Relaxed surfaces of Zr3Se4As2 (Immm)

Miller indices refer to the conventional cell with roughly a = 3.7 Å, b = 12.7 Å, c = 16.2 Å. A slab's termination, or an adsorbate's site, needn't be the most stable one. Unless it was free, the lattice is the bulk crystal's, which may come from another functional.

A (001) slab (8 As, 16 Se and 12 Zr atoms), relaxed in r2SCAN+D4:
36
Lattice="3.6917 0 0 0 12.6474 0 0 0 31.0633" pbc="T T F"
Se 1.846 0 7.507
Se 1.846 3.545 8.701
Se 1.846 9.102 8.701
Zr 0 1.641 9.038
Zr 0 11.006 9.038
As 0 6.324 9.956
As 1.846 0 10.405
Zr 1.846 4.583 11.329
Zr 1.846 8.064 11.329
Se 0 2.604 11.569
Se 0 10.043 11.569
As 0 6.324 12.461
As 1.846 0 12.862
Se 1.846 3.673 14.149
Se 1.846 8.975 14.149
Zr 0 1.66 14.231
Zr 0 10.987 14.231
Se 0 6.324 15.399
Se 1.846 0 15.664
Zr 1.846 4.664 16.833
Zr 1.846 7.984 16.833
Se 0 2.651 16.914
Se 0 9.997 16.914
As 0 6.324 18.201
As 1.846 0 18.603
Se 1.846 3.719 19.495
Se 1.846 8.928 19.495
Zr 0 1.74 19.735
Zr 0 10.907 19.735
As 0 6.324 20.658
As 1.846 0 21.108
Zr 1.846 4.682 22.025
Zr 1.846 7.965 22.025
Se 0 2.779 22.362
Se 0 9.869 22.362
Se 0 6.324 23.556

A (001) slab (8 As, 16 Se and 12 Zr atoms), relaxed in r2SCAN+D4 with the first 13 atoms held:
36
Lattice="3.6917 0 0 0 12.6474 0 0 0 29.7369" pbc="T T F"
Se 1.846 0 12.819
Se 0 6.324 12.791
Se 1.846 3.672 14.144
Se 1.846 8.975 14.144
Zr 0 1.673 14.191
Zr 0 10.974 14.191
As 1.846 0 15.546
As 0 6.324 15.555
Se 0 2.634 16.827
Zr 1.846 4.644 16.827
Zr 1.846 8.004 16.827
Se 0 10.014 16.827
As 1.846 0 18.109
As 1.846 0 7.512
As 0 6.324 7.594
Se 1.846 3.668 8.623
Se 1.846 8.98 8.623
Zr 0 1.703 8.922
Zr 0 10.944 8.922
As 1.846 0 10.028
As 0 6.324 9.958
Zr 1.846 4.652 11.342
Zr 1.846 7.995 11.342
Se 0 2.657 11.486
Se 0 9.991 11.486
As 0 6.324 18.124
Se 1.846 3.665 19.449
Se 1.846 8.983 19.449
Zr 0 1.581 19.517
Zr 0 11.066 19.517
Se 1.846 0 20.984
Zr 1.846 4.355 21.859
Zr 1.846 8.293 21.859
Se 0 6.324 22.334
Se 0 2.61 22.498
Se 0 10.037 22.498
